Relaxed point defects in Cd2OTe (I-42d)

Each is one defect in a periodic cell, named by the atoms that it adds and removes. Nearby atoms may have rearranged, and its site needn't be the most stable one. Unless it was free, the lattice is the bulk crystal's, which may come from another functional.

One O vacancy (Cd24O11Te12, charge +2), relaxed in r2SCAN:
47
Lattice="2.898 -8.6941 -5.6642 2.898 8.6941 -5.6642 8.6941 -2.898 5.6642" pbc="T T T"
O 5.738 -3.083 -8.305
Te 8.856 -0.145 -8.308
Cd 7.178 -2.068 -7.007
Cd 4.379 2.094 -7.031
Cd 4.311 -4.057 -6.87
Te 5.917 0.101 -5.759
O 2.902 -2.903 -5.66
Te 5.877 -5.975 -5.634
O 8.668 -2.935 -5.626
Te 11.649 0.035 -5.509
Te 5.528 5.883 -5.536
Cd 4.032 -1.434 -4.465
Cd 9.579 -1.487 -4.256
Cd 7.882 1.459 -4.261
Cd 7.792 -4.391 -4.208
Cd 3.683 4.216 -4.118
Cd 13.159 -4.737 -3.825
Cd 4.244 -6.97 -3.639
O 3.065 -0.001 -3.036
O 8.732 0.001 -2.853
Te 5.859 2.925 -2.912
Te 11.444 2.856 -2.893
O 8.729 -5.841 -2.824
Te 5.779 -2.923 -2.847
O 2.936 -5.596 -2.661
Te 11.58 -2.804 -2.725
Cd 1.741 -1.23 -1.926
Cd 4.445 0.91 -1.576
Cd 7.265 -0.917 -1.496
Cd 7.157 4.976 -1.485
Cd 10.148 -4.907 -1.408
Cd 10.102 0.88 -1.365
Cd 7.321 -6.683 -1.336
Cd 4.312 -4.646 -1.158
Te 8.633 -2.925 -0.073
O 5.841 0.029 -0.098
Te 8.622 2.96 -0.121
O 5.814 -5.763 -0.015
O 11.559 -0.003 0.003
Cd 4.778 -1.379 1.166
Cd 10.673 -1.578 1.26
Cd 6.666 -4.28 1.393
Cd 6.714 1.469 1.352
Cd 10.735 -7.159 1.504
O 5.614 -2.842 2.664
Te 8.795 -0.005 2.697
Cd 6.846 -1.546 3.83

One Te vacancy (Cd24O12Te11, charge +2), loosely relaxed in r2SCAN:
47
Lattice="2.898 -8.6941 -5.6642 2.898 8.6941 -5.6642 8.6941 -2.898 5.6642" pbc="T T T"
O 5.86 -2.967 -8.412
Te 8.427 0.022 -8.264
Cd 4.285 2.358 -7.188
Cd 4.322 -3.883 -7.096
Cd 7.429 -2.3 -7.078
Te 5.801 -5.846 -5.669
O 14.469 -2.904 -5.663
Te 11.488 -0.083 -5.672
O 8.839 -3.025 -5.613
O 2.898 2.948 -5.644
Cd 3.751 -7.226 -4.257
Cd 7.79 -4.444 -4.273
Cd 13.722 -4.361 -4.184
Cd 3.492 -1.587 -4.172
Cd 8.21 1.604 -4.207
Cd 3.887 4.328 -4.227
Cd 9.74 -1.625 -4.087
Te 5.864 -2.633 -3.128
Te 5.844 2.636 -3.009
O 2.844 0.014 -2.897
O 8.747 -0.019 -2.868
O 8.693 -5.83 -2.831
O 2.957 -5.682 -2.839
O 8.616 5.8 -2.85
Te 11.904 -2.914 -2.575
Cd 10.128 -4.879 -1.46
Cd 4.463 -4.654 -1.544
Cd 1.37 -0.888 -1.457
Cd 7.307 4.669 -1.471
Cd 7.256 -6.716 -1.429
Cd 7.17 -0.77 -1.444
Cd 4.29 0.847 -1.415
Cd 10.075 0.975 -1.347
Te 8.68 -2.814 -0.164
O 11.544 -5.845 -0.06
O 5.832 -5.666 -0.102
Te 2.88 -2.834 -0.039
O 5.707 -0.023 0.058
Te 8.709 2.911 0.163
Cd 10.583 -7.317 1.307
Cd 6.742 -4.164 1.321
Cd 10.616 -1.421 1.37
Cd 4.712 -1.373 1.535
Cd 6.701 1.366 1.458
Te 8.638 -5.793 2.76
Te 8.664 -0.08 2.873
Cd 7.173 -2.057 4.271

One Te vacancy (Cd24O12Te11, charge -2), loosely relaxed in r2SCAN:
47
Lattice="2.898 -8.6941 -5.6642 2.898 8.6941 -5.6642 8.6941 -2.898 5.6642" pbc="T T T"
Te 8.666 -0.005 -8.485
O 5.907 -2.729 -8.282
O 5.7 2.763 -8.331
Cd 4.41 -3.788 -7.023
Cd 7.071 -1.511 -6.583
Cd 4.455 1.536 -6.588
O 8.603 2.824 -5.754
Te 5.804 -5.845 -5.652
O 8.643 -2.923 -5.72
O 2.963 -2.837 -5.641
O 2.964 2.964 -5.573
Te 5.757 5.819 -5.637
Cd 4.057 -0.899 -4.825
Cd 7.608 0.896 -4.771
Cd 9.586 -1.409 -4.333
Cd 3.735 -7.24 -4.201
Cd 13.634 -4.354 -4.181
Cd 7.75 -4.29 -4.211
Cd 3.843 4.387 -4.049
Te 5.648 -2.742 -3.055
Te 5.937 2.706 -3.051
O 8.709 -5.769 -2.853
Te 11.583 -2.875 -2.864
O 2.944 0.012 -2.885
O 8.714 -0.01 -2.827
Te 11.59 2.887 -2.819
O 8.655 5.754 -2.839
Cd 4.313 -4.828 -1.478
Cd 1.497 -0.889 -1.486
Cd 7.238 -0.925 -1.486
Cd 4.386 0.906 -1.486
Cd 7.134 4.809 -1.475
Cd 7.263 -6.697 -1.432
Cd 10.167 -4.885 -1.39
Cd 10.195 0.834 -1.417
Te 8.783 -8.644 -0.001
Te 8.554 -2.955 0.001
O 0.02 -0.019 -0.007
O 5.805 -0.002 0
Te 8.731 2.926 -0.009
Cd 6.561 -4.509 1.425
Cd 10.67 -1.487 1.355
Cd 4.877 -1.443 1.417
Cd 6.746 1.462 1.396
Cd 10.793 -7.189 1.524
Te 8.737 -0.019 2.831
Cd 7.226 -2.037 4.242

One Te vacancy (Cd24O12Te11, charge -1, atomic moments summing to 0.5 μB), loosely relaxed in r2SCAN:
47
Lattice="2.898 -8.6941 -5.6642 2.898 8.6941 -5.6642 8.6941 -2.898 5.6642" pbc="T T T"
O 5.901 -2.74 -8.33
Te 8.539 -0.083 -8.338
Cd 4.124 2.477 -7.24
Cd 4.442 -3.802 -7.082
Cd 6.827 -1.51 -6.382
Te 5.863 -5.877 -5.706
O 2.99 -2.845 -5.699
Te 11.643 -0.07 -5.673
O 8.614 2.71 -5.686
O 8.619 -2.85 -5.62
Cd 4.278 -1.276 -4.659
Cd 7.584 0.916 -4.64
Cd 3.838 -7.281 -4.283
Cd 7.804 -4.381 -4.242
Cd 13.709 -4.294 -4.187
Cd 9.691 -1.523 -4.163
Cd 3.821 4.448 -4.08
O 3.107 -0.071 -3.061
Te 5.898 2.73 -3.077
O 2.909 -5.78 -2.865
O 8.609 5.74 -2.863
O 8.729 -5.822 -2.812
Te 5.8 -2.942 -2.846
O 8.649 -0.056 -2.826
Te 11.596 2.816 -2.839
Te 11.789 -2.837 -2.6
Cd 1.567 -0.901 -1.606
Cd 4.437 0.873 -1.523
Cd 7.016 4.933 -1.497
Cd 7.253 -6.776 -1.441
Cd 4.368 -4.907 -1.407
Cd 10.128 -4.874 -1.364
Cd 7.269 -0.996 -1.369
Cd 9.926 1.014 -1.356
O 0.086 -0.047 -0.094
Te 2.863 -2.892 -0.039
O 5.791 -0.028 0.023
Te 8.622 -2.981 0.116
O 11.538 0.161 0.063
Te 8.621 3.1 0.073
Cd 10.75 -7.181 1.329
Cd 6.525 -4.532 1.443
Cd 10.744 -1.467 1.352
Cd 6.759 1.413 1.423
Cd 4.793 -1.417 1.453
Te 8.759 -0.043 2.841
Cd 7.235 -2.109 4.196

One Cd vacancy (Cd23O12Te12, charge -2), loosely relaxed in r2SCAN:
47
Lattice="2.898 -8.6941 -5.6642 2.898 8.6941 -5.6642 8.6941 -2.898 5.6642" pbc="T T T"
O 5.845 -2.862 -8.499
O 5.713 3.056 -8.302
Cd 7.367 -1.89 -7.152
Cd 4.328 1.998 -7.087
Cd 4.497 -3.826 -7.023
O 2.93 -2.927 -5.669
O 8.719 -2.895 -5.675
Te 5.778 -0.022 -5.676
Te 11.55 -0.029 -5.703
O 8.725 2.868 -5.649
Te 5.599 -5.843 -5.459
Cd 7.743 -4.404 -4.356
Cd 7.767 1.436 -4.253
Cd 3.826 4.371 -4.264
Cd 13.736 -4.224 -4.235
Cd 3.826 -1.488 -4.215
Cd 9.622 -1.473 -4.214
Te 5.613 -8.57 -3.034
O 8.677 -5.795 -2.836
Te 5.859 -2.896 -2.8
Te 11.61 -2.944 -2.81
O 2.917 0.003 -2.835
O 8.691 0.001 -2.818
Te 5.774 2.871 -2.798
Cd 7.169 -6.809 -1.512
Cd 1.458 -0.994 -1.479
Cd 4.389 -4.916 -1.405
Cd 10.138 -4.941 -1.399
Cd 7.208 -0.865 -1.397
Cd 10.151 0.962 -1.418
Cd 7.268 4.875 -1.429
Cd 4.213 1.003 -1.288
O 11.517 5.593 -0.235
Te 2.923 -2.893 0.001
Te 8.691 -2.873 -0.009
O 5.762 0.026 0.016
O 11.563 0.009 0.025
Te 8.713 2.923 0.04
Cd 10.839 -7.434 1.341
Cd 6.729 -4.357 1.426
Cd 10.665 -1.441 1.443
Cd 6.726 1.452 1.423
Cd 4.797 -1.361 1.514
Te 8.737 -5.894 2.707
O 5.774 -2.894 2.789
Te 8.717 0.034 2.869
Cd 7.24 -2.009 4.246

One Cd vacancy (Cd23O12Te12, charge -1, atomic moments summing to 0.6 μB), loosely relaxed in r2SCAN:
47
Lattice="2.898 -8.6941 -5.6642 2.898 8.6941 -5.6642 8.6941 -2.898 5.6642" pbc="T T T"
O 5.831 -2.891 -8.458
O 5.731 3.071 -8.329
Cd 7.301 -1.84 -7.165
Cd 4.424 -3.868 -7.05
Cd 4.335 2.014 -7.119
Te 11.498 -0.027 -5.757
O 2.938 -2.954 -5.68
O 8.673 -2.87 -5.737
Te 5.822 0.027 -5.665
O 2.89 2.896 -5.645
O 8.705 2.924 -5.615
Te 5.816 5.847 -5.589
Te 5.616 -6.067 -5.423
Cd 7.735 -4.416 -4.394
Cd 13.707 -4.262 -4.252
Cd 3.868 -1.51 -4.257
Cd 3.817 4.357 -4.258
Cd 9.596 -1.482 -4.231
Cd 7.798 1.474 -4.209
Te 5.594 -8.322 -3.075
O 8.707 -5.76 -2.856
O 2.937 -0.054 -2.864
Te 5.861 -2.926 -2.837
Te 11.623 -2.928 -2.845
O 8.687 -0.011 -2.818
Te 5.728 2.856 -2.768
Cd 1.436 -1.027 -1.518
Cd 7.224 -6.659 -1.442
Cd 4.35 -4.874 -1.368
Cd 10.169 -4.9 -1.415
Cd 7.236 -0.899 -1.384
Cd 10.156 0.931 -1.416
Cd 7.265 4.853 -1.416
Cd 4.277 0.867 -1.336
O 11.545 5.585 -0.213
Te 8.701 -2.897 0.016
O 5.8 -0.006 0.047
Te 8.71 2.907 0.03
Cd 10.788 -7.429 1.335
Cd 10.713 -1.476 1.422
Cd 6.743 1.451 1.44
Cd 6.711 -4.299 1.46
Cd 4.776 -1.308 1.57
Te 8.713 -5.909 2.686
O 5.749 -2.849 2.83
Te 8.752 -0.022 2.859
Cd 7.253 -2.012 4.288

One interstitial O atom (Cd24O13Te12, charge -2), loosely relaxed in r2SCAN:
49
Lattice="2.898 -8.6941 -5.6642 2.898 8.6941 -5.6642 8.6941 -2.898 5.6642" pbc="T T T"
O 5.803 0.021 -11.284
O 5.85 -2.857 -8.436
Te 8.69 0 -8.447
Cd 7.214 -1.88 -6.965
Cd 4.321 2.14 -7.033
Cd 4.575 -3.804 -6.899
O 3.014 -2.946 -5.588
O 8.675 -2.864 -5.646
Te 11.52 -0.001 -5.599
Te 5.711 0.078 -5.639
O 2.919 2.969 -5.599
Te 5.914 -5.835 -5.542
Cd 8.034 -4.46 -4.25
Cd 7.807 1.46 -4.331
Cd 3.811 -7.216 -4.228
Cd 9.606 -1.491 -4.161
Cd 3.7 -1.346 -4.214
Cd 3.832 4.351 -4.19
Cd 13.594 -4.271 -4.123
O 8.873 -6.018 -2.975
Te 5.872 -2.878 -2.963
O 8.646 0.022 -2.957
O 2.737 0.111 -2.906
O 2.912 -5.756 -2.822
Te 5.85 2.913 -2.821
Te 11.597 -2.85 -2.692
Te 11.524 2.795 -2.717
Cd 7.359 -6.654 -1.477
Cd 10.315 -5.194 -1.526
Cd 4.425 -4.795 -1.482
Cd 1.369 -0.857 -1.479
Cd 4.255 0.912 -1.504
Cd 7.177 5.035 -1.508
Cd 7.284 -1.001 -1.397
Cd 9.929 0.939 -1.285
O 5.82 -5.801 -0.085
Te 8.736 -3.33 -0.133
Te 2.854 -2.871 -0.058
O 5.646 -0.027 -0.1
Te 8.671 3.264 0.027
O 8.588 -0.095 0.063
Cd 10.229 -1.273 1.215
Cd 7.072 1.151 1.196
Cd 10.638 -7.214 1.443
Cd 6.721 -4.388 1.428
Cd 4.829 -1.412 1.351
O 5.801 -2.843 2.75
Te 8.741 0.013 3.254
Cd 7.129 -2.052 4.356

One interstitial O atom (Cd24O13Te12, charge -1, atomic moments summing to 0.7 μB), loosely relaxed in r2SCAN:
49
Lattice="2.898 -8.6941 -5.6642 2.898 8.6941 -5.6642 8.6941 -2.898 5.6642" pbc="T T T"
O 5.791 0.039 -11.286
Cd 5.005 -1.356 -9.755
O 5.861 -2.888 -8.425
Te 8.63 -0.003 -8.438
Cd 4.327 2.084 -7.066
Cd 4.557 -3.804 -6.887
Cd 7.23 -1.935 -6.948
Te 5.702 0.038 -5.664
O 2.939 2.995 -5.664
Te 5.941 -5.828 -5.552
O 2.997 -2.947 -5.563
O 8.706 -2.898 -5.639
Te 11.51 0.011 -5.626
Cd 7.804 1.439 -4.363
Cd 3.815 -7.174 -4.258
Cd 8.028 -4.463 -4.223
Cd 9.591 -1.474 -4.186
Cd 3.716 -1.353 -4.199
Cd 3.858 4.35 -4.208
O 8.869 -6.026 -2.95
O 8.659 0.033 -2.958
Te 5.92 -2.869 -2.933
O 2.779 0.123 -2.897
O 2.883 -5.745 -2.841
Te 5.866 2.889 -2.836
Te 11.447 2.905 -2.773
Te 11.56 -2.906 -2.72
Cd 7.316 -6.683 -1.504
Cd 10.296 -5.21 -1.502
Cd 4.395 -4.783 -1.512
Cd 1.366 -0.802 -1.495
Cd 4.294 0.903 -1.486
Cd 7.194 4.961 -1.481
Cd 7.301 -1.013 -1.383
Cd 9.954 0.969 -1.32
O 5.795 -5.791 -0.116
Te 2.829 -2.854 -0.105
O 5.676 -0.043 -0.074
Te 8.793 -3.331 0.032
O 8.634 -0.078 0.022
Te 8.734 3.232 0.114
Cd 10.317 -1.218 1.241
Cd 7.069 1.126 1.236
Cd 6.574 -4.341 1.379
Cd 4.766 -1.39 1.365
Cd 10.589 -7.204 1.455
O 5.753 -2.83 2.761
Te 8.749 -0.01 3.246
Cd 7.114 -2.055 4.346

One interstitial Cd atom (Cd25O12Te12, charge +2), loosely relaxed in r2SCAN:
49
Lattice="2.898 -8.6941 -5.6642 2.898 8.6941 -5.6642 8.6941 -2.898 5.6642" pbc="T T T"
O 5.744 -3.022 -8.595
Te 8.68 -0.092 -8.506
O 5.777 2.873 -8.485
Cd 7.071 -1.928 -7.056
Cd 4.306 2.039 -7.053
Cd 4.425 -3.788 -6.84
O 8.6 -2.877 -5.728
O 14.473 -2.894 -5.651
Te 11.568 -0.028 -5.655
Te 5.825 -5.828 -5.6
O 2.878 -2.882 -5.606
Te 5.699 0.039 -5.628
O 2.858 3.011 -5.528
Cd 7.871 1.376 -4.387
Cd 7.834 -4.346 -4.251
Cd 9.594 -1.514 -4.296
Cd 3.814 -7.265 -4.214
Cd 13.539 -4.241 -4.194
Cd 4.327 4.345 -4.21
Cd 3.799 -1.492 -4.146
Te 5.863 -2.913 -2.862
O 8.712 -0.032 -2.9
O 8.731 -5.777 -2.825
Te 11.559 -2.891 -2.789
O 2.883 -0.017 -2.77
Te 5.968 2.757 -2.764
Cd 10.233 0.878 -1.64
Cd 7.007 5.128 -1.637
Cd 7.268 -6.76 -1.491
Cd 4.414 -4.932 -1.503
Cd 7.247 -0.874 -1.47
Cd 1.405 -0.917 -1.387
Cd 4.317 0.884 -1.368
Cd 10.107 -4.875 -1.335
Te 8.596 3.008 -0.19
O 5.84 -5.828 -0.075
Te 3.028 -2.855 -0.135
Te 8.644 -2.834 0.029
O 5.85 0.038 -0.011
Cd 10.683 -7.295 1.409
Cd 6.684 -4.374 1.363
Cd 10.664 -1.566 1.447
Cd 4.95 -1.412 1.371
Cd 10.153 1.445 1.401
Cd 6.706 1.482 1.416
Te 8.727 -5.769 2.774
O 5.772 -2.921 2.782
Te 8.581 -0.024 3.056
Cd 7.068 -2.187 4.381

O in place of one Cd atom (Cd23O13Te12, charge +2), loosely relaxed in r2SCAN:
48
Lattice="2.898 -8.6941 -5.6642 2.898 8.6941 -5.6642 8.6941 -2.898 5.6642" pbc="T T T"
O 5.781 -2.92 -8.527
O 5.556 3.261 -8.135
Cd 7.131 -1.877 -7.164
Cd 4.108 2.044 -7.165
Cd 4.551 -4.042 -7.092
Te 6.227 -6.074 -5.774
O 3.114 -2.998 -5.759
O 8.693 -2.661 -5.813
Te 5.842 0.184 -5.789
O 8.546 3.044 -5.418
Te 5.719 5.948 -5.392
Cd 4.043 -1.441 -4.473
Cd 13.635 -4.449 -4.409
O 4.969 -6.761 -4.321
Cd 2.689 -4.534 -4.31
Cd 7.962 -4.179 -4.317
Cd 9.616 -1.313 -4.296
Cd 3.716 4.265 -4.313
Cd 9.392 -7.253 -4.241
Cd 7.704 1.486 -4.084
Te 11.652 -2.872 -3.062
O 2.948 -0.162 -3.007
Te 5.711 -7.922 -2.905
O 8.766 -5.635 -2.85
Te 5.739 -3.117 -2.879
Te 11.285 2.553 -2.926
O 8.536 -0.101 -2.79
Te 5.545 2.88 -2.676
O 8.539 5.993 -2.713
Cd 1.62 -1.282 -1.709
Cd 4.465 0.408 -1.556
Cd 10.392 -4.923 -1.526
Cd 7.249 -1.223 -1.363
Cd 7.189 4.843 -1.41
Cd 7.227 -6.054 -1.312
Cd 9.832 0.764 -1.219
Cd 4.166 -4.825 -1.115
O 11.315 4.804 -0.749
O 5.846 -0.169 0.014
Te 8.726 -3.133 0.062
O 11.395 -0.086 0.073
Te 8.505 2.845 0.078
Te 8.59 -7.866 0.491
Cd 10.532 -1.505 1.523
Cd 6.551 -4.185 1.589
Cd 4.713 -1.177 1.644
Te 8.514 0.015 2.973
Cd 7.445 -2.212 4.139

O in place of one Cd atom (Cd23O13Te12, charge -2), loosely relaxed in r2SCAN:
48
Lattice="2.898 -8.6941 -5.6642 2.898 8.6941 -5.6642 8.6941 -2.898 5.6642" pbc="T T T"
Cd 5.38 -1.004 -9.751
O 7.27 0.094 -9.659
O 5.837 -2.849 -8.414
Te 8.704 -0.009 -8.4
O 5.669 3.111 -8.355
Cd 4.26 2.103 -7.122
Cd 4.506 -3.91 -6.991
Cd 7.265 -2.021 -6.959
O 2.953 -2.915 -5.691
Te 5.756 0.063 -5.699
O 8.765 -2.904 -5.621
Te 5.597 -5.917 -5.335
Cd 7.758 -4.408 -4.355
Cd 7.745 1.5 -4.266
Cd 3.772 4.44 -4.25
Cd 3.826 -1.443 -4.247
Cd 9.632 -1.417 -4.189
Te 11.674 -2.858 -2.885
O 2.898 0.034 -2.863
O 8.608 5.785 -2.925
O 8.742 -5.736 -2.834
Te 5.855 -2.845 -2.837
O 8.681 0.071 -2.835
Te 5.74 2.915 -2.794
Cd 7.197 -6.489 -1.476
Cd 10.252 -4.852 -1.459
Cd 1.377 -0.917 -1.55
Cd 4.288 -4.79 -1.425
Cd 7.212 -0.811 -1.426
Cd 10.08 1.077 -1.378
Cd 7.324 4.821 -1.38
Cd 4.18 1.024 -1.294
O 11.165 5.263 -0.525
Te 8.545 -8.676 -0.172
Te 8.702 -2.855 -0.057
O 5.745 -5.718 -0.01
Te 2.836 -2.789 -0.001
O 5.767 0.061 -0.009
O 11.535 0.076 0.025
Te 8.771 2.998 0.168
Cd 10.78 -7.417 1.264
Cd 6.746 -4.32 1.424
Cd 4.836 -1.389 1.404
Cd 10.651 -1.404 1.412
Cd 6.764 1.49 1.382
Te 8.717 -5.926 2.626
Te 8.698 0.006 2.894
Cd 7.131 -1.956 4.201

O in place of one Cd atom (Cd23O13Te12, charge +1, atomic moments summing to 0.7 μB), loosely relaxed in r2SCAN:
48
Lattice="2.898 -8.6941 -5.6642 2.898 8.6941 -5.6642 8.6941 -2.898 5.6642" pbc="T T T"
O 5.862 -2.81 -8.58
O 5.42 3.323 -8.06
Cd 7.339 -1.751 -7.284
Cd 4.527 -3.696 -7.13
Cd 4.144 1.953 -7.067
Te 6.087 -5.782 -5.825
O 8.76 -2.679 -5.809
O 3.033 -3.016 -5.672
Te 5.781 0.021 -5.734
O 8.575 2.892 -5.506
Te 5.781 5.833 -5.421
O 4.746 -6.166 -4.452
Cd 2.892 -4.869 -4.413
Cd 13.627 -4.305 -4.364
Cd 7.933 -4.15 -4.294
Cd 3.936 -1.513 -4.314
Cd 9.693 -1.334 -4.309
Cd 3.723 4.285 -4.28
Cd 9.466 -7.207 -4.248
Cd 7.679 1.385 -4.143
Te 5.611 -8.142 -3.121
Te 11.357 2.48 -2.972
Te 11.576 -2.946 -2.926
O 2.914 -0.124 -2.901
O 8.695 -5.681 -2.835
Te 5.759 -3.092 -2.793
O 8.588 -0.126 -2.806
Te 5.644 2.839 -2.764
O 8.57 5.886 -2.787
Cd 1.611 -1.308 -1.622
Cd 7.105 -6.421 -1.46
Cd 10.205 -4.991 -1.363
Cd 7.218 -1.137 -1.368
Cd 4.371 0.608 -1.441
Cd 7.202 4.8 -1.421
Cd 4.193 -4.935 -1.184
Cd 9.904 0.724 -1.244
O 11.4 5.027 -0.626
O 5.826 -0.09 0.029
Te 8.607 2.841 0.045
Te 8.686 -3.041 0.133
O 11.41 -0.096 0.13
Te 8.709 -7.946 0.445
Cd 6.568 -4.34 1.522
Cd 10.518 -1.466 1.612
Cd 4.768 -1.268 1.575
Te 8.532 0.112 3.052
Cd 7.436 -2.195 4.023

O in place of one Cd atom (Cd23O13Te12, charge -1, atomic moments summing to 0.7 μB), loosely relaxed in r2SCAN:
48
Lattice="2.898 -8.6941 -5.6642 2.898 8.6941 -5.6642 8.6941 -2.898 5.6642" pbc="T T T"
Cd 5.36 -1.056 -9.815
O 7.303 0.011 -9.78
O 5.823 -2.852 -8.443
Te 8.66 -0.009 -8.433
O 5.687 3.11 -8.307
Cd 4.263 2.071 -7.105
Cd 4.48 -3.882 -7.015
Cd 7.244 -2.051 -6.975
O 2.944 -2.887 -5.691
Te 5.781 0.051 -5.697
O 8.766 -2.888 -5.637
Te 5.723 5.898 -5.627
Te 5.573 -5.896 -5.357
Cd 7.723 -4.367 -4.365
Cd 3.835 -1.412 -4.257
Cd 9.641 -1.415 -4.209
Cd 7.748 1.486 -4.248
Cd 3.76 4.4 -4.24
Te 11.618 2.704 -2.99
O 8.72 -5.713 -2.87
Te 11.677 -2.866 -2.913
O 2.911 0.05 -2.851
Te 5.808 -2.856 -2.824
O 8.674 0.038 -2.833
Te 5.753 2.918 -2.794
Cd 7.162 -6.448 -1.519
Cd 10.239 -4.851 -1.481
Cd 1.452 -0.884 -1.492
Cd 4.29 -4.787 -1.352
Cd 7.191 -0.839 -1.428
Cd 7.325 4.818 -1.375
Cd 10.042 0.996 -1.346
Cd 4.192 1.055 -1.291
O 11.162 5.226 -0.607
Te 8.559 -8.541 -0.113
O 5.768 -5.726 0.025
Te 8.696 -2.875 -0.047
O 11.529 0.044 0.037
O 5.76 0.069 -0.007
Te 8.797 2.981 0.163
Cd 10.924 -7.411 1.291
Cd 4.864 -1.368 1.425
Cd 10.627 -1.418 1.428
Cd 6.737 1.525 1.358
Cd 6.759 -4.32 1.463
O 5.727 -2.887 2.77
Te 8.666 0.046 2.862
Cd 7.149 -1.909 4.204

Te in place of one Cd atom (Cd23O12Te13, charge +2), loosely relaxed in r2SCAN:
48
Lattice="2.898 -8.6941 -5.6642 2.898 8.6941 -5.6642 8.6941 -2.898 5.6642" pbc="T T T"
O 5.798 -2.866 -8.45
Cd 4.36 -3.903 -7.131
Cd 7.195 -1.85 -7.076
Cd 4.366 2.086 -7.086
Te 5.798 -6.007 -5.711
O 8.643 -2.83 -5.715
Te 5.758 0.11 -5.626
O 2.906 2.888 -5.635
O 8.639 2.981 -5.546
Te 5.763 5.855 -5.433
Cd 3.843 -1.543 -4.355
Te 3.602 -7.18 -4.291
Cd 13.578 -4.377 -4.25
Cd 7.81 -4.313 -4.314
Cd 9.54 -1.372 -4.276
Cd 3.758 4.291 -4.158
Cd 7.717 1.53 -4.131
O 3.014 -5.686 -2.857
O 8.74 -5.724 -2.89
Te 5.797 -2.96 -2.863
Te 11.637 -2.753 -2.93
O 2.93 -0.134 -2.891
Te 11.607 2.711 -2.858
Te 5.798 -8.397 -2.76
O 8.646 0.016 -2.803
O 8.714 5.805 -2.763
Te 5.65 2.872 -2.598
Cd 10.267 -4.797 -1.545
Cd 1.512 -1.123 -1.531
Cd 7.263 -6.256 -1.361
Cd 7.288 -1.017 -1.388
Cd 4.397 0.578 -1.444
Cd 7.239 4.917 -1.38
Cd 4.299 -4.729 -1.265
Cd 10.087 0.842 -1.339
Te 8.452 -8.694 -0.326
O 11.602 -5.859 -0.106
Te 8.721 -2.997 0.016
O 0.191 -0.063 -0.044
O 5.857 -0.067 0.048
Te 8.701 2.934 -0.007
Cd 10.55 -7.294 1.199
Cd 10.757 -1.543 1.388
Cd 6.734 1.451 1.426
Cd 6.759 -4.341 1.534
Cd 4.932 -1.413 1.52
Te 8.743 -0.075 2.772
Cd 7.34 -2.007 4.245

Te in place of one Cd atom (Cd23O12Te13, charge +1, atomic moments summing to 0.6 μB), loosely relaxed in r2SCAN:
48
Lattice="2.898 -8.6941 -5.6642 2.898 8.6941 -5.6642 8.6941 -2.898 5.6642" pbc="T T T"
O 5.805 -2.874 -8.451
Cd 4.39 -3.883 -7.085
Cd 7.266 -1.871 -7.113
Cd 4.359 2.081 -7.063
O 8.661 -2.868 -5.686
Te 5.802 0.085 -5.673
Te 5.719 -5.991 -5.591
O 2.894 2.903 -5.634
O 8.668 2.926 -5.589
Te 5.775 5.826 -5.508
Te 3.435 -7.08 -4.341
Cd 7.814 -4.324 -4.276
Cd 3.855 -1.486 -4.33
Cd 9.57 -1.388 -4.275
Cd 13.608 -4.356 -4.242
Cd 7.726 1.51 -4.159
Cd 3.779 4.314 -4.178
O 8.714 -5.766 -2.871
Te 5.8 -2.941 -2.863
Te 11.628 -2.795 -2.891
O 2.931 -0.08 -2.87
Te 5.884 -8.621 -2.825
O 2.948 -5.631 -2.803
O 8.671 0.02 -2.815
Te 11.608 2.783 -2.832
O 8.721 5.748 -2.812
Te 5.68 2.872 -2.647
Cd 10.221 -4.84 -1.519
Cd 1.502 -1.044 -1.491
Cd 7.203 -6.521 -1.432
Cd 7.283 -0.988 -1.416
Cd 4.361 0.686 -1.394
Cd 10.094 0.884 -1.35
Cd 7.24 4.916 -1.401
Cd 4.339 -4.773 -1.288
Te 8.552 -8.674 -0.163
O 11.622 -5.806 -0.085
O 0.093 -0.039 -0.083
Te 8.729 -2.96 -0.006
O 5.863 -0.054 0.017
Te 8.69 2.941 0.025
Cd 10.575 -7.232 1.238
Cd 10.727 -1.507 1.403
Cd 6.728 1.436 1.425
Cd 6.781 -4.377 1.472
Cd 4.96 -1.449 1.479
Te 8.744 -0.032 2.799
Cd 7.274 -1.989 4.212

Cd in place of one O atom (Cd25O11Te12, charge +2), loosely relaxed in r2SCAN:
48
Lattice="2.898 -8.6941 -5.6642 2.898 8.6941 -5.6642 8.6941 -2.898 5.6642" pbc="T T T"
Te 8.799 -0.183 -8.277
O 5.823 3.007 -8.336
O 5.815 -3.167 -8.201
Cd 4.433 2.01 -6.954
Cd 7.109 -1.993 -6.886
Cd 4.361 -4.074 -6.719
Te 5.469 5.977 -5.772
O 2.937 2.947 -5.652
O 2.884 -2.919 -5.6
O 8.733 -2.855 -5.624
Te 5.941 -5.952 -5.531
Te 5.741 0.011 -5.517
Cd 13.561 -2.632 -5.18
Cd 9.672 -1.354 -4.316
Cd 7.844 -4.266 -4.186
Cd 7.829 1.491 -4.245
Cd 3.893 4.307 -4.157
Cd 3.719 -1.487 -4.136
Cd 13.044 -5.192 -3.762
Cd 4.223 -7.058 -3.69
O 8.774 0.033 -2.866
O 8.734 -5.792 -2.828
Te 5.787 -2.901 -2.799
Te 11.694 -2.845 -2.842
O 2.76 -0.002 -2.802
Te 5.856 2.925 -2.795
Cd 7.187 5.147 -1.566
Cd 7.282 -0.865 -1.5
Cd 1.071 -0.679 -1.488
Cd 4.327 0.855 -1.535
Cd 7.282 -6.689 -1.417
Cd 10.18 -4.955 -1.392
Cd 10.194 0.928 -1.403
Cd 4.289 -4.664 -1.214
Te 8.576 3.02 -0.232
Te 8.881 -8.757 -0.1
O 5.789 -5.798 -0.064
Te 8.759 -2.857 -0.101
O 5.797 0.011 -0.099
Cd 4.694 -1.432 1.137
Cd 6.742 -4.322 1.279
Cd 10.759 -1.475 1.339
Cd 6.601 1.529 1.272
Cd 10.67 -7.252 1.508
O 5.701 -2.834 2.55
Te 8.845 0.258 2.587
Te 8.618 -5.8 2.729
Cd 7.267 -1.724 3.53
